Relaxed crystal structures

NdCd4 (Imma), relaxed in r2SCAN:
{"group": "Imma", "cell": {"a": 4.893, "b": 6.745, "c": 14.734}, "sites": [["Nd", "4e", 0, 0.25, 0.3934], ["Cd", "4a", 0, 0, 0], ["Cd", "4e", 0, 0.25, 0.6164], ["Cd", "8h", 0, 0.0023, 0.8024]]}

NdCd3P3 (P63/mmc), relaxed in r2SCAN:
{"group": "P6_3/mmc", "cell": {"a": 4.28, "c": 21.09}, "sites": [["Nd", "2a", 0, 0, 0], ["Cd", "4f", "1/3", "2/3", 0.1272], ["Cd", "2d", "1/3", "2/3", 0.75], ["P", "4f", "1/3", "2/3", 0.5783], ["P", "2c", "1/3", "2/3", 0.25]]}

Nd2Cd5S8 (P2/m), relaxed in r2SCAN:
{"group": "P2/m", "cell": {"a": 7.095, "b": 4.151, "c": 13.338, "beta": 93.24}, "sites": [["Nd", "1a", 0, 0, 0], ["Nd", "1e", 0.5, 0.5, 0], ["Cd", "1c", 0, 0, 0.5], ["Cd", "2m", 0.3564, 0, 0.3141], ["Cd", "2n", 0.8491, 0.5, 0.2943], ["S", "2m", 0.3487, 0, 0.119], ["S", "2n", 0.8461, 0.5, 0.1088], ["S", "2m", 0.7132, 0, 0.3708], ["S", "2n", 0.1819, 0.5, 0.3806]]}

Nd2Cd6S9 (P-31m), relaxed in r2SCAN:
{"group": "P-31m", "cell": {"a": 7.19, "c": 20.064}, "sites": [["Nd", "1a", 0, 0, 0], ["Nd", "2c", "1/3", "2/3", 0], ["Nd", "1b", 0, 0, 0.5], ["Cd", "6k", 0.3315, 0, 0.2015], ["Cd", "6k", 0.6569, 0, 0.3696], ["S", "6k", 0.3332, 0, 0.075], ["S", "6k", 0.6643, 0, 0.2433], ["S", "6k", 0.3224, 0, 0.416]]}

Nd4Cd15S21 (P31m), relaxed in r2SCAN:
{"group": "P31m", "cell": {"a": 7.195, "c": 23.436}, "sites": [["Nd", "3c", 0.3328, 0, 0], ["Nd", "1a", 0, 0, 0.5722], ["Cd", "3c", 0.6663, 0, 0.1722], ["Cd", "3c", 0.3316, 0, 0.3167], ["Cd", "3c", 0.6567, 0, 0.4607], ["Cd", "3c", 0.3435, 0, 0.6836], ["Cd", "1a", 0, 0, 0.8265], ["Cd", "2b", "1/3", "2/3", 0.8283], ["S", "3c", 0.6664, 0, 0.064], ["S", "3c", 0.3329, 0, 0.2081], ["S", "3c", 0.6643, 0, 0.3524], ["S", "3c", 0.3222, 0, 0.5001], ["S", "3c", 0.6779, 0, 0.6439], ["S", "3c", 0.3356, 0, 0.7917], ["S", "1a", 0, 0, 0.9352], ["S", "2b", "1/3", "2/3", 0.9362]]}

Nd2Cd6Se9 (P-31m), relaxed in r2SCAN:
{"group": "P-31m", "cell": {"a": 7.468, "c": 20.976}, "sites": [["Nd", "1a", 0, 0, 0], ["Nd", "2c", "1/3", "2/3", 0], ["Nd", "1b", 0, 0, 0.5], ["Cd", "6k", 0.3317, 0, 0.2019], ["Cd", "6k", 0.6653, 0, 0.3703], ["Se", "6k", 0.3333, 0, 0.0756], ["Se", "6k", 0.6647, 0, 0.2443], ["Se", "6k", 0.3277, 0, 0.4185]]}

Nd2Cd6S9 (P31m), relaxed in r2SCAN:
{"group": "P31m", "cell": {"a": 7.189, "c": 20.11}, "sites": [["Nd", "3c", 0.6624, 0, 0], ["Nd", "1a", 0, 0, 0.8363], ["Cd", "1a", 0, 0, 0.1992], ["Cd", "2b", "1/3", "2/3", 0.2018], ["Cd", "3c", 0.3311, 0, 0.3693], ["Cd", "1a", 0, 0, 0.5406], ["Cd", "2b", "1/3", "2/3", 0.5365], ["Cd", "3c", 0.3437, 0, 0.706], ["S", "1a", 0, 0, 0.0738], ["S", "2b", "1/3", "2/3", 0.075], ["S", "3c", 0.3322, 0, 0.2428], ["S", "1a", 0, 0, 0.4133], ["S", "2b", "1/3", "2/3", 0.4103], ["S", "3c", 0.3364, 0, 0.5799], ["S", "3c", 0.6777, 0, 0.7521], ["S", "3c", 0.3168, 0, 0.9228]]}

Nd2Cd6O9 (P-31m), relaxed in r2SCAN:
{"group": "P-31m", "cell": {"a": 6.265, "c": 16.821}, "sites": [["Nd", "1a", 0, 0, 0], ["Nd", "2c", "1/3", "2/3", 0], ["Nd", "1b", 0, 0, 0.5], ["Cd", "6k", 0.3267, 0, 0.1975], ["Cd", "6k", 0.6278, 0, 0.3685], ["O", "6k", 0.3329, 0, 0.0675], ["O", "6k", 0.6601, 0, 0.2391], ["O", "6k", 0.2992, 0, 0.4105]]}

Nd4Cd15S21 (P31m), relaxed in r2SCAN:
{"group": "P31m", "cell": {"a": 7.163, "c": 23.828}, "sites": [["Nd", "1a", 0, 0, 0], ["Nd", "2b", "1/3", "2/3", -0.001], ["Nd", "1a", 0, 0, 0.5708], ["Cd", "3c", 0.334, 0, 0.1693], ["Cd", "3c", 0.669, 0, 0.3119], ["Cd", "3c", 0.3443, 0, 0.4541], ["Cd", "3c", 0.3443, 0, 0.6874], ["Cd", "3c", 0.6693, 0, 0.8294], ["S", "3c", 0.3345, 0, 0.0628], ["S", "3c", 0.6674, 0, 0.2052], ["S", "3c", 0.3364, 0, 0.3478], ["S", "3c", 0.6824, 0, 0.4938], ["S", "3c", 0.6824, 0, 0.6476], ["S", "3c", 0.3366, 0, 0.7937], ["S", "3c", 0.668, 0, 0.9359]]}

Nd4Cd15S21 (Cm), relaxed in r2SCAN:
{"group": "Cm", "cell": {"a": 7.196, "b": 12.455, "c": 47.001, "beta": 90.04}, "sites": [["Nd", "2a", 0.6625, 0, 0], ["Nd", "4b", 0.6689, 0.3315, 0], ["Nd", "2a", 0.6737, 0, 0.7899], ["Nd", "2a", 0.336, 0, 0.8598], ["Nd", "4b", 0.3359, 0.3291, 0.8598], ["Nd", "2a", -0.002, 0, 0.93], ["Cd", "2a", 0.0011, 0, 0.0853], ["Cd", "4b", 0.0012, 0.3333, 0.0861], ["Cd", "2a", 0.6686, 0, 0.1579], ["Cd", "4b", 0.6682, 0.3335, 0.1579], ["Cd", "2a", 0.3354, 0, 0.23], ["Cd", "4b", 0.3353, 0.3333, 0.23], ["Cd", "2a", 0.002, 0, 0.302], ["Cd", "4b", 0.002, 0.3333, 0.302], ["Cd", "2a", 0.3354, 0, 0.3741], ["Cd", "4b", 0.3354, 0.3333, 0.3741], ["Cd", "2a", 0.0021, 0, 0.4461], ["Cd", "4b", 0.0021, 0.3333, 0.4461], ["Cd", "2a", 0.3357, 0, 0.5182], ["Cd", "4b", 0.3356, 0.3334, 0.5181], ["Cd", "2a", 0.0028, 0, 0.5902], ["Cd", "4b", 0.0024, 0.3331, 0.5902], ["Cd", "2a", 0.3381, 0, 0.6623], ["Cd", "4b", 0.3355, 0.3342, 0.6623], ["Cd", "2a", 0.0145, 0, 0.7342], ["Cd", "4b", 0.9987, 0.3288, 0.7341], ["S", "2a", 0, 0, 0.0316], ["S", "4b", 0.0004, 0.3333, 0.0319], ["S", "2a", 0.6685, 0, 0.1037], ["S", "4b", 0.6678, 0.3336, 0.1037], ["S", "2a", 0.3353, 0, 0.1759], ["S", "4b", 0.3351, 0.3332, 0.1759], ["S", "2a", 0.0022, 0, 0.2479], ["S", "4b", 0.0022, 0.3333, 0.2479], ["S", "2a", 0.3353, 0, 0.3199], ["S", "4b", 0.3354, 0.3333, 0.3199], ["S", "2a", 0.0022, 0, 0.392], ["S", "4b", 0.0022, 0.3333, 0.392], ["S", "2a", 0.3354, 0, 0.464], ["S", "4b", 0.3354, 0.3333, 0.464], ["S", "2a", 0.0025, 0, 0.5361], ["S", "4b", 0.0024, 0.3333, 0.5361], ["S", "2a", 0.3363, 0, 0.6081], ["S", "4b", 0.3357, 0.3336, 0.6082], ["S", "2a", 0.0057, 0, 0.6802], ["S", "4b", 0.0021, 0.3322, 0.6801], ["S", "2a", 0.3482, 0, 0.754], ["S", "4b", 0.3317, 0.3387, 0.7538], ["S", "2a", 0.9851, 0, 0.8269], ["S", "4b", 0.0107, 0.3414, 0.8269], ["S", "2a", 0.6861, 0, 0.8926], ["S", "4b", 0.6612, 0.3412, 0.8926], ["S", "2a", 0.3168, 0, 0.967], ["S", "4b", 0.3418, 0.3415, 0.9669]]}
